Relaxed crystal structures

Cd2BeTe3 (P61), relaxed in r2SCAN+rVV10:
{"group": "P6_1", "cell": {"a": 7.596, "c": 21.536}, "sites": [["Be", "6a", 0.3177, 0.0044, 0], ["Cd", "6a", 0.0024, 0.3503, -0.006], ["Cd", "6a", 0.6625, 0.6596, 0.0066], ["Te", "6a", 0.312, 0.0211, 0.1174], ["Te", "6a", 0.026, 0.334, 0.1243], ["Te", "6a", 0.6285, 0.6253, 0.1361]]}

Cd2BeTe3 (C2), relaxed in r2SCAN+rVV10:
{"group": "C2", "cell": {"a": 13.722, "b": 6.235, "c": 13.18, "beta": 107.3}, "sites": [["Be", "2a", 0, 0, 0], ["Cd", "4c", 0.3358, 0.002, 0.1139], ["Cd", "4c", 0.6652, 0.0041, 0.2256], ["Cd", "4c", 0.0058, 0.0051, 0.3462], ["Be", "4c", 0.3329, 0.0105, 0.45], ["Te", "4c", 0.6519, 0.2743, 0.0506], ["Te", "4c", -0.0002, 0.217, 0.1551], ["Te", "4c", 0.3356, 0.2297, 0.2971], ["Te", "4c", 0.6856, 0.2561, 0.4098], ["Te", "2b", 0, 0.317, 0.5]]}

Cd2BeTe3 (P42/mnm), relaxed in r2SCAN+rVV10:
{"group": "P4_2/mnm", "cell": {"a": 7.516, "c": 13.349}, "sites": [["Be", "4f", 0.3378, 0.3378, 0], ["Cd", "8j", 0.3262, 0.3262, 0.3346], ["Te", "4g", 0.3336, -0.3336, 0], ["Te", "8j", 0.2049, 0.2049, 0.1491]]}

Cd2BeTe3 (Pna21), relaxed in r2SCAN+rVV10:
{"group": "Pna2_1", "cell": {"a": 7.491, "b": 13.235, "c": 7.232}, "sites": [["Be", "4a", 0.3252, 0.3269, 0], ["Cd", "4a", 0.3271, 0.0095, -0.0009], ["Cd", "4a", 0.344, 0.6648, 0.0039], ["Te", "4a", 0.3173, 0.3338, 0.3383], ["Te", "4a", 0.3129, -0.0179, 0.3862], ["Te", "4a", 0.3613, 0.685, 0.3914]]}

Cd2BeTe3 (Cc), relaxed in r2SCAN+rVV10:
{"group": "Cc", "cell": {"a": 13.23, "b": 7.579, "c": 14.298, "beta": 90.01}, "sites": [["Be", "4a", 0.1667, 0.1557, 0], ["Cd", "4a", 0.5031, 0.1685, 0.0013], ["Cd", "4a", 0.8467, 0.15, 0.0028], ["Be", "4a", 0.0135, -0.0047, 0.2509], ["Cd", "4a", 0.3337, -0.0014, 0.2523], ["Cd", "4a", 0.6745, -0.0093, 0.2526], ["Te", "4a", 0.1564, 0.1473, 0.1756], ["Te", "4a", 0.5057, 0.1919, 0.1971], ["Te", "4a", 0.8597, 0.1436, 0.199], ["Te", "4a", 0.0238, -0.0073, 0.4233], ["Te", "4a", 0.3207, -0.0055, 0.4486], ["Te", "4a", 0.6719, 0.0354, 0.4489]]}

Cd2BeTe3 (P31), relaxed in r2SCAN+rVV10:
{"group": "P3_1", "cell": {"a": 7.62, "c": 10.707}, "sites": [["Be", "3a", 0.205, 0.1073, 0], ["Cd", "3a", 0.5585, 0.781, 0.0006], ["Cd", "3a", 0.8814, 0.4518, 0.0034], ["Te", "3a", 0.1886, 0.1032, 0.2344], ["Te", "3a", 0.5847, 0.8, 0.2615], ["Te", "3a", 0.8877, 0.403, 0.2643]]}
